Relaxed structures: amorphous Mo50Ni50

A learned potential made each cell by melting and quenching, and DFT then relaxed it at 0 K.

A cell of the glass, with its volume free (Mo50Ni50), relaxed in r2SCAN:
100
Lattice="10.979 0 0 0 10.979 0 0 0 10.979" pbc="T T T"
Mo 1.26 8.09 0.26
Mo 10.063 10.103 0.349
Mo 8.763 1.359 0.368
Ni 10.223 6.319 0.431
Ni 6.194 8.769 0.572
Mo 10.601 3.815 0.695
Mo 5.56 0.348 0.924
Ni 8.319 4.482 0.884
Mo 3.633 9.622 0.903
Ni 5.936 4.958 1.156
Ni 4.439 2.904 1.277
Ni 2.002 3.355 1.345
Ni 0.259 1.363 1.444
Mo 2.831 1.009 1.502
Ni 3.591 5.239 1.544
Mo 6.802 2.686 1.592
Mo 7.724 6.744 1.759
Mo 8.054 9.48 2.001
Mo 1.168 5.934 2.085
Mo 5.191 7.171 2.118
Ni 2.859 7.717 2.343
Mo 10.178 7.982 2.325
Mo 1.054 9.822 2.343
Ni 9.774 5.273 2.618
Ni 7.436 0.65 2.735
Mo 9.169 2.641 2.775
Ni 5.565 9.675 2.8
Ni 7.566 4.643 3.217
Mo 9.954 0.049 3.325
Mo 0.539 3.511 3.322
Mo 5.177 4.121 3.384
Mo 5.008 1.314 3.46
Ni 3.007 2.955 3.489
Ni 1.4 1.111 3.627
Ni 3.216 10.227 3.568
Mo 2.954 5.499 4.009
Ni 6.186 6.356 4.08
Ni 8.667 6.733 4.11
Ni 7.147 2.493 4.251
Ni 4.357 7.998 4.361
Ni 7.122 8.571 4.366
Mo 1.759 8.081 4.485
Mo 0.135 6.15 4.615
Mo 9.859 8.956 4.683
Mo 7.674 0.075 5.085
Ni 10.419 1.895 5.095
Mo 9.367 4.248 5.082
Mo 5.16 10.283 5.155
Mo 3.084 1.364 5.467
Mo 1.189 10.385 5.496
Ni 4.009 3.672 5.64
Mo 1.349 3.551 5.705
Mo 6.552 4.326 5.763
Ni 5.582 1.709 6.012
Ni 4.867 6.279 6.021
Ni 7.514 6.604 6.09
Ni 8.217 2.206 6.403
Mo 2.425 5.927 6.417
Ni 8.309 8.848 6.567
Mo 9.879 0.03 6.725
Mo 5.842 8.444 6.687
Mo 3.142 8.451 6.823
Mo 0.166 7.956 6.859
Ni 10.906 5.32 6.981
Mo 3.936 10.818 7.441
Ni 1.488 1.29 7.47
Ni 8.607 4.536 7.514
Mo 10.37 2.763 7.643
Mo 6.796 10.776 7.59
Ni 4.389 4.728 7.71
Ni 3.913 2.37 7.878
Mo 6.448 3.031 7.899
Ni 9.071 6.89 7.852
Mo 6.591 5.829 8.197
Mo 1.902 3.916 8.261
Mo 1.052 9.852 8.263
Ni 4.525 7.181 8.628
Mo 1.898 6.851 8.7
Mo 9.212 9.527 8.71
Ni 8.378 1.271 8.775
Ni 7.126 8.184 8.87
Ni 10.632 0.621 9.189
Ni 10.594 5.11 9.244
Mo 5.232 9.627 9.402
Ni 10.591 7.669 9.503
Ni 2.904 9.015 9.503
Ni 9.066 3.328 9.74
Mo 3.354 0.649 9.786
Mo 5.829 1.565 9.805
Ni 8.393 5.842 9.885
Mo 0.921 2.322 10.113
Ni 6.794 4.014 10.124
Mo 4.481 4.924 10.053
Ni 3.299 2.943 10.29
Ni 7.531 10.424 10.315
Ni 6.182 6.688 10.533
Mo 1.707 5.161 10.601
Ni 8.559 8.1 10.821
Ni 1.379 10.641 10.832
Ni 3.636 7.138 10.923

A cell of the glass, with its volume free (Mo50Ni50), relaxed in r2SCAN:
100
Lattice="10.967 0 0 0 10.967 0 0 0 10.967" pbc="T T T"
Ni 10.232 1.589 0.195
Mo 7.63 4.87 0.314
Ni 0.604 7.943 0.649
Mo 5.979 0.665 0.684
Mo 5.132 5.861 0.84
Ni 9.735 6.173 0.786
Ni 4.722 8.644 0.933
Ni 6.002 3.159 1.143
Ni 7.169 9.096 1.076
Ni 2.362 9.487 1.082
Mo 0.103 10.409 1.104
Ni 2.581 4.197 1.287
Ni 1.841 1.751 1.495
Mo 0.156 3.666 1.453
Mo 2.822 6.918 1.547
Mo 8.571 0.053 1.703
Ni 3.787 0.311 1.802
Mo 8.578 2.909 1.91
Ni 7.422 6.771 1.937
Mo 9.549 8.12 2.2
Ni 4.104 2.693 2.48
Ni 10.718 1.471 2.64
Mo 0.717 5.893 2.64
Ni 5.795 10.092 2.759
Ni 9.146 5.394 2.934
Ni 1.025 8.547 3.021
Mo 6.111 4.68 3.142
Mo 5.265 7.362 3.112
Mo 6.565 1.796 3.167
Mo 3.5 9.192 3.31
Mo 3.502 5.139 3.444
Mo 1.757 0.119 3.478
Ni 7.586 8.724 3.476
Mo 1.902 3.008 3.783
Mo 9.904 10.184 3.803
Ni 10.39 3.552 3.933
Ni 8.902 1.511 4.133
Mo 4.444 0.748 4.202
Ni 8.029 3.769 4.29
Ni 10.343 7.322 4.366
Mo 7.573 6.585 4.62
Mo 7.257 10.678 4.814
Mo 2.477 7.193 4.884
Mo 5.02 3.263 5.096
Ni 0.209 1.333 5.16
Mo 0.927 5.157 5.179
Ni 5.083 6.046 5.323
Mo 5.399 8.81 5.402
Mo 0.566 9.459 5.432
Ni 9.531 5.257 5.474
Ni 7.178 2.043 5.689
Mo 2.593 1.496 5.844
Ni 3.099 9.975 5.783
Ni 3.06 4.353 5.941
Mo 8.581 8.603 5.955
Mo 9.464 2.878 6.289
Mo 7.047 4.74 6.358
Mo 9.263 0.215 6.51
Mo 5.185 0.682 6.615
Ni 10.962 7.082 6.64
Ni 1.039 2.976 6.98
Ni 3.866 7.215 7.045
Ni 8.679 6.399 7.268
Mo 6.387 7.473 7.305
Ni 0.836 0.328 7.393
Ni 6.008 2.931 7.523
Mo 1.844 8.569 7.458
Ni 6.999 10.039 7.461
Ni 4.774 5.073 7.621
Ni 10.37 9.286 7.655
Mo 2.011 5.645 7.788
Ni 7.761 1.43 7.951
Mo 3.577 2.891 7.963
Mo 10.575 4.856 8.049
Mo 4.341 9.422 8.085
Ni 2.998 0.557 8.371
Ni 8.268 3.779 8.459
Mo 10.22 2 8.659
Ni 8.361 8.362 8.66
Ni 6.874 5.597 8.838
Mo 5.547 0.85 9.147
Mo 0.083 7.541 9.204
Ni 5.036 6.974 9.375
Ni 9.072 6.089 9.544
Ni 10.547 10.637 9.535
Mo 1.417 3.233 9.63
Ni 1.673 9.71 9.568
Mo 5.591 3.709 9.767
Mo 6.085 9.25 9.817
Mo 8.245 10.675 9.826
Mo 2.871 7.707 9.947
Mo 3.414 4.969 10.015
Ni 1.528 0.896 10.295
Mo 7.78 2.158 10.388
Ni 9.803 3.902 10.404
Ni 3.802 10.436 10.449
Mo 0.903 5.608 10.632
Ni 7.249 7.246 10.58
Ni 9.393 8.676 10.802
Mo 3.748 2.173 10.853

A cell of the glass, with its volume free (Mo50Ni50), relaxed in r2SCAN:
100
Lattice="10.9588 0 0 0 10.9588 0 0 0 10.9588" pbc="T T T"
Ni 7.896 0.5 0
Ni 4 6.314 0.157
Ni 7.405 2.764 0.43
Ni 5.611 4.489 0.391
Mo 1.491 5.827 0.386
Ni 3.405 10.116 0.418
Mo 1.082 0.02 0.504
Mo 9.955 3.801 0.504
Mo 1.658 2.947 0.814
Mo 9.884 1.226 1.291
Mo 4.602 2.247 1.349
Ni 7.854 4.95 1.426
Ni 6.287 8.399 1.531
Ni 4 8.264 1.557
Ni 1.598 8.82 1.643
Ni 3.566 4.567 1.672
Ni 2.693 0.832 2.115
Ni 0.115 6.916 2.105
Ni 8.386 7.13 2.092
Mo 10.058 9.145 2.182
Mo 5.081 10.529 2.203
Ni 6.863 1.359 2.304
Mo 5.583 6.237 2.294
Mo 7.827 10.084 2.252
Ni 8.561 2.995 2.613
Ni 1.367 4.708 2.716
Mo 2.662 6.832 2.786
Mo 6.03 3.775 2.858
Mo 9.959 4.995 2.948
Mo 0.354 2.376 3.118
Ni 2.847 2.877 3.205
Ni 0.588 10.8 3.229
Mo 2.939 9.832 3.544
Ni 9.114 0.816 3.682
Ni 5.15 8.516 3.757
Mo 4.701 1.396 4.014
Ni 0.884 8.41 4.032
Mo 7.551 8.211 4.139
Mo 3.591 4.881 4.201
Mo 7.792 5.233 4.236
Ni 9.768 7.153 4.193
Ni 7.199 2.267 4.516
Ni 2.232 1.081 4.631
Ni 1.131 6.134 4.8
Ni 5.525 6.29 4.814
Mo 6.733 10.633 4.751
Mo 9.488 2.959 4.923
Mo 9.739 9.735 4.888
Mo 3.299 7.615 5.139
Mo 1.318 3.69 5.31
Ni 10.887 1.026 5.39
Ni 5.639 3.853 5.398
Ni 9.969 5.227 5.741
Mo 4.184 10.265 5.744
Ni 3.57 2.685 5.889
Mo 1.437 9.956 5.968
Ni 6 8.285 6.081
Ni 8.303 6.995 6.18
Ni 8.321 0.907 6.283
Ni 5.839 1.566 6.406
Mo 10.682 7.753 6.494
Mo 3.65 5.35 6.68
Ni 8.175 9.325 6.743
Mo 7.81 3.44 6.855
Ni 1.764 1.216 7.039
Mo 6.43 5.738 7.014
Ni 0.978 5.469 7.153
Mo 10.691 2.933 7.254
Mo 2.137 7.865 7.311
Mo 10.143 10.877 7.533
Mo 5.763 10.188 7.672
Ni 2.354 3.478 7.84
Ni 4.499 7.752 7.846
Ni 5.256 3.61 7.872
Mo 3.989 1.521 8.159
Mo 9.306 5.483 8.276
Mo 7.075 1.609 8.618
Mo 7.258 7.511 8.574
Ni 9.563 8.377 8.659
Ni 0.868 9.549 8.682
Mo 3.292 10.161 8.696
Ni 7.833 10.183 8.881
Ni 2.694 5.979 8.965
Ni 0.468 6.947 9.036
Ni 5.154 5.771 9.129
Mo 0.914 1.581 9.417
Mo 9.282 2.41 9.41
Mo 0.617 4.421 9.423
Mo 7.319 4.506 9.518
Ni 5.405 2.519 10.02
Mo 3.422 3.923 10.106
Mo 5.205 8.425 10.15
Mo 9.966 10.571 10.078
Mo 2.454 8.133 10.251
Mo 5.629 0.012 10.538
Ni 3.231 1.262 10.5
Mo 9.417 6.394 10.759
Ni 10.956 8.409 10.862
Mo 8.098 8.747 10.907
Ni 6.782 6.567 10.957

A cell of the glass, with its volume free (Mo50Ni50), relaxed in r2SCAN:
100
Lattice="10.956 0 0 0 10.956 0 0 0 10.956" pbc="T T T"
Ni 4.799 5.789 0.079
Ni 3.697 8.323 0.114
Ni 4.377 10.671 0.12
Mo 9.787 0.25 0.181
Ni 10.253 8.755 0.449
Mo 6.963 0.051 0.464
Mo 1.634 10.556 0.535
Ni 2.304 6.263 0.709
Ni 10.928 6.415 0.749
Ni 7.26 2.487 0.798
Ni 8.576 7.02 0.774
Mo 6.129 7.832 0.795
Ni 7.052 5.225 0.969
Ni 5.274 3.627 1.15
Mo 3.185 2.049 1.246
Ni 9.62 2.648 1.304
Mo 0.843 4.034 1.251
Ni 3.304 4.613 1.923
Mo 1.44 8.286 1.91
Mo 8.185 9.394 2.07
Ni 4.039 7.091 2.182
Mo 3.704 9.756 2.224
Mo 0.725 1.345 2.316
Mo 5.534 0.877 2.409
Ni 10.609 10.054 2.376
Ni 8.446 0.971 2.534
Mo 9.24 5.193 2.497
Ni 9.984 7.673 2.684
Mo 7.371 3.368 3.048
Mo 5.628 5.426 2.964
Ni 7.563 7.052 3
Ni 5.835 8.865 2.973
Mo 0.938 5.83 3.215
Ni 4.617 3.216 3.39
Ni 1.963 3.336 3.47
Mo 3.374 1.2 3.808
Mo 10.267 3.157 3.766
Mo 1.704 10.354 3.924
Ni 2.801 7.936 4.019
Ni 10.1 0.57 4.274
Mo 3.222 5.447 4.33
Mo 7.051 10.579 4.334
Ni 9.408 9.285 4.421
Ni 0.49 8.282 4.53
Ni 4.47 10.093 4.64
Mo 5.136 7.44 4.815
Ni 8.055 1.838 4.9
Ni 7.145 5.645 4.935
Mo 9.845 6.263 4.875
Ni 1.256 1.629 5.128
Ni 6.136 3.406 5.184
Mo 7.515 8.136 5.3
Mo 0.772 4.119 5.642
Mo 3.372 3.054 5.674
Ni 1.516 6.584 5.734
Mo 5.725 1.166 5.943
Mo 8.755 4.089 5.92
Ni 4.819 5.152 6.055
Mo 2.542 9.103 6.189
Mo 10.11 1.974 6.336
Mo 0.301 10.392 6.354
Ni 9.865 8.206 6.596
Mo 8.42 10.628 6.572
Mo 3.246 0.525 6.777
Mo 5.462 9.347 6.857
Ni 3.72 7.124 7.024
Ni 8.387 6.342 7.079
Ni 6.124 6.785 7.1
Ni 6.55 4.306 7.29
Ni 10.672 5.696 7.292
Mo 2.572 4.848 7.364
Ni 7.74 2.147 7.499
Mo 1.662 2.342 7.881
Mo 1.103 7.734 7.854
Mo 7.668 8.595 8.018
Ni 4.414 2.825 8.089
Mo 5.675 0.671 8.409
Ni 10.492 3.44 8.37
Ni 10.196 0.931 8.454
Ni 8.503 4.463 8.456
Ni 4.77 5.238 8.547
Mo 10.048 9.424 8.848
Mo 3.544 9.486 8.781
Mo 1.313 10.596 8.821
Ni 8.002 0.017 9.091
Ni 5.175 7.532 9.164
Mo 2.924 6.664 9.388
Mo 9.79 6.886 9.396
Ni 3.157 1.184 9.587
Mo 0.976 5.051 9.619
Mo 7.206 6.314 9.578
Ni 5.991 9.571 9.636
Mo 6.39 3.815 9.732
Mo 8.673 2.257 9.83
Mo 3.137 3.751 10.162
Ni 1.263 8.269 10.296
Mo 0.709 2.162 10.449
Ni 8.105 8.936 10.462
Ni 5.24 1.864 10.555
Mo 9.308 4.63 10.823

A cell of the glass, with its volume free (Mo50Ni50), relaxed in r2SCAN:
100
Lattice="10.976 0 0 0 10.976 0 0 0 10.976" pbc="T T T"
Ni 0.988 9.869 0.015
Mo 6.64 0.812 0.078
Mo 5.829 5.507 0.093
Ni 2.022 1.172 0.213
Ni 4.954 7.899 0.243
Mo 7.576 7.987 0.152
Ni 0.535 3.573 0.261
Mo 8.859 10.609 0.475
Ni 10.468 5.782 0.632
Mo 3.506 10.15 0.572
Mo 2.943 3.359 0.775
Ni 10.828 1.252 0.901
Mo 7.584 3.553 1.128
Ni 10.304 8.473 1.116
Ni 5.244 2.994 1.176
Ni 1.706 7.754 1.426
Mo 3.752 6.138 1.663
Mo 6.192 9.795 1.7
Ni 8.731 1.584 1.924
Mo 8.324 5.917 1.912
Ni 1.668 10.663 2.168
Mo 10.147 3.729 2.288
Ni 6.112 7.269 2.261
Mo 3.968 1.087 2.376
Mo 1.385 5.064 2.391
Ni 6.473 1.422 2.484
Mo 1.515 2.15 2.624
Ni 5.984 4.857 2.635
Ni 10.262 10.654 2.568
Mo 8.513 8.454 2.707
Mo 3.942 8.857 2.706
Ni 10.694 6.824 2.849
Ni 3.709 3.892 3.027
Ni 7.894 10.802 3.332
Ni 7.968 3.515 3.521
Mo 0.778 8.974 3.626
Ni 2.386 7.068 3.704
Ni 9.783 1.759 4.002
Ni 5.553 2.875 3.985
Mo 4.643 6.235 4.222
Ni 2.891 10.583 4.204
Mo 9.712 5.137 4.441
Mo 7.347 6.347 4.391
Mo 5.494 0.133 4.513
Mo 6.543 8.759 4.514
Ni 0.532 3.352 4.601
Mo 0.903 0.758 4.827
Ni 2.37 4.719 4.831
Ni 7.594 1.684 4.917
Mo 3.242 2.143 4.896
Mo 9.55 10.164 4.926
Ni 0.727 6.48 5.13
Mo 9.658 7.734 5.058
Mo 3.975 8.691 5.314
Mo 6.921 4.166 5.645
Ni 4.442 4.208 5.828
Ni 9.42 3.268 5.922
Mo 1.383 8.927 6.092
Ni 2.85 6.604 6.152
Ni 5.63 2.036 6.259
Ni 9.932 1.074 6.524
Mo 7.644 0.028 6.621
Mo 3.684 0.093 6.602
Ni 1.569 2.511 6.641
Mo 5.524 6.684 6.622
Mo 0.513 4.767 6.861
Mo 8.006 8.197 6.881
Mo 8.53 5.63 7.143
Ni 5.8 9.434 7.067
Ni 1.13 0.253 7.239
Ni 10.701 7.246 7.331
Ni 9.974 9.781 7.398
Mo 2.947 4.673 7.74
Ni 3.876 2.31 7.859
Mo 7.969 3.013 7.921
Mo 3.644 8.462 7.893
Mo 5.814 4.504 8.037
Ni 10.44 2.671 8.099
Ni 1.822 6.773 8.318
Mo 5.985 0.945 8.39
Ni 1.086 9.217 8.572
Ni 8.723 0.727 8.866
Mo 6.426 7.294 8.915
Ni 9.013 7.317 9.038
Ni 7.599 9.663 8.966
Mo 1.771 2.757 9.115
Mo 2.918 10.906 9.059
Mo 10.546 4.995 9.179
Ni 4.101 6.332 9.235
Mo 0.137 0.603 9.452
Mo 5.247 9.775 9.637
Ni 9.861 9.388 9.741
Ni 4.176 3.928 9.798
Ni 6.432 3.042 9.973
Mo 8.087 5.182 9.981
Mo 0.343 7.485 10.106
Ni 2.755 8.206 10.182
Ni 4.28 1.562 10.36
Mo 9.254 2.63 10.45
Mo 2.067 5.527 10.65

A cell of the glass, with its volume free (Mo50Ni50), relaxed in r2SCAN:
100
Lattice="10.9697 0 0 0 10.9697 0 0 0 10.9697" pbc="T T T"
Mo 7.853 6.816 0.042
Mo 3.679 1.204 0.317
Ni 10.291 6.897 0.3
Mo 5.237 5.109 0.627
Mo 9.231 9.313 0.561
Mo 6.544 0.31 0.688
Ni 8 2.655 0.771
Ni 1.778 6.914 0.846
Mo 2.414 9.971 0.924
Ni 9.05 4.844 0.987
Mo 10.633 2.618 1.116
Ni 0.166 10.945 1.218
Mo 4.104 7.363 1.387
Mo 2.337 4.413 1.506
Mo 6.661 8.742 1.588
Mo 8.691 0.518 1.963
Ni 4.408 3.141 2.045
Mo 2.038 1.711 2.208
Mo 0.244 8.35 2.202
Ni 6.503 6.492 2.334
Ni 8.846 7.444 2.297
Mo 10.849 5.714 2.503
Mo 4.483 10.314 2.528
Ni 6.687 4.151 2.594
Mo 6.326 1.762 2.753
Mo 9.061 3.291 3.027
Ni 4.409 5.367 2.993
Ni 2.621 8.512 3.003
Ni 10.612 1.276 3.322
Ni 0.605 3.475 3.324
Ni 2.226 6.231 3.361
Ni 6.946 10.36 3.544
Ni 8.542 5.557 3.686
Mo 9.576 9.788 3.679
Mo 1.241 10.37 3.716
Ni 3.908 1.532 3.82
Ni 2.828 3.81 3.981
Mo 4.79 7.805 3.979
Mo 7.444 8.044 4.328
Ni 8.404 1.256 4.378
Ni 6.248 5.704 4.535
Ni 9.884 7.45 4.62
Mo 5.123 3.488 4.686
Mo 1.574 1.667 4.922
Mo 3.515 10.331 4.852
Mo 0.163 5.353 5.018
Ni 10.29 2.779 5.236
Mo 1.419 7.975 5.221
Mo 6.025 1.073 5.344
Mo 7.601 3.478 5.332
Mo 3.643 5.836 5.515
Ni 10.468 0.358 5.652
Ni 5.798 9.543 5.673
Ni 8.176 10.324 5.725
Ni 1.643 3.893 6.133
Mo 8.26 5.887 6.123
Ni 3.532 2.145 6.225
Ni 5.778 7.233 6.284
Ni 10.294 9.165 6.498
Ni 1.621 10.424 6.506
Ni 5.803 4.873 6.728
Mo 3.406 8.396 6.684
Mo 8.795 1.718 6.991
Ni 4.188 0.03 7.139
Ni 10.065 4.105 7.117
Mo 7.942 8.36 7.078
Mo 10.495 6.682 7.16
Ni 2.006 6.236 7.309
Ni 6.626 0.005 7.513
Mo 0.865 1.875 7.488
Ni 3.541 4.242 7.52
Mo 5.703 2.484 7.575
Ni 7.774 3.998 7.913
Ni 1.141 8.521 7.978
Ni 4.405 6.485 8.093
Mo 5.334 8.926 8.194
Ni 8.818 10.482 8.185
Mo 7.075 6.424 8.532
Mo 1.14 4.165 8.645
Mo 0.116 10.763 8.698
Ni 3.347 2.213 8.825
Ni 5.367 4.522 9.041
Mo 2.632 10.577 9.013
Mo 9.587 8.152 9.1
Mo 7.548 1.607 9.244
Ni 9.487 5.479 9.228
Ni 5.17 0.542 9.317
Mo 9.777 3.004 9.389
Ni 0.773 6.594 9.441
Mo 2.916 7.909 9.614
Mo 7.206 9.434 9.778
Mo 3.157 5.282 10.067
Ni 7.481 4.397 10.197
Ni 5.475 7.288 10.213
Mo 1.25 1.78 10.357
Ni 9.489 0.698 10.497
Ni 0.676 8.934 10.491
Mo 5.669 2.741 10.727
Mo 4.633 9.561 10.815
Ni 0.437 4.724 10.934
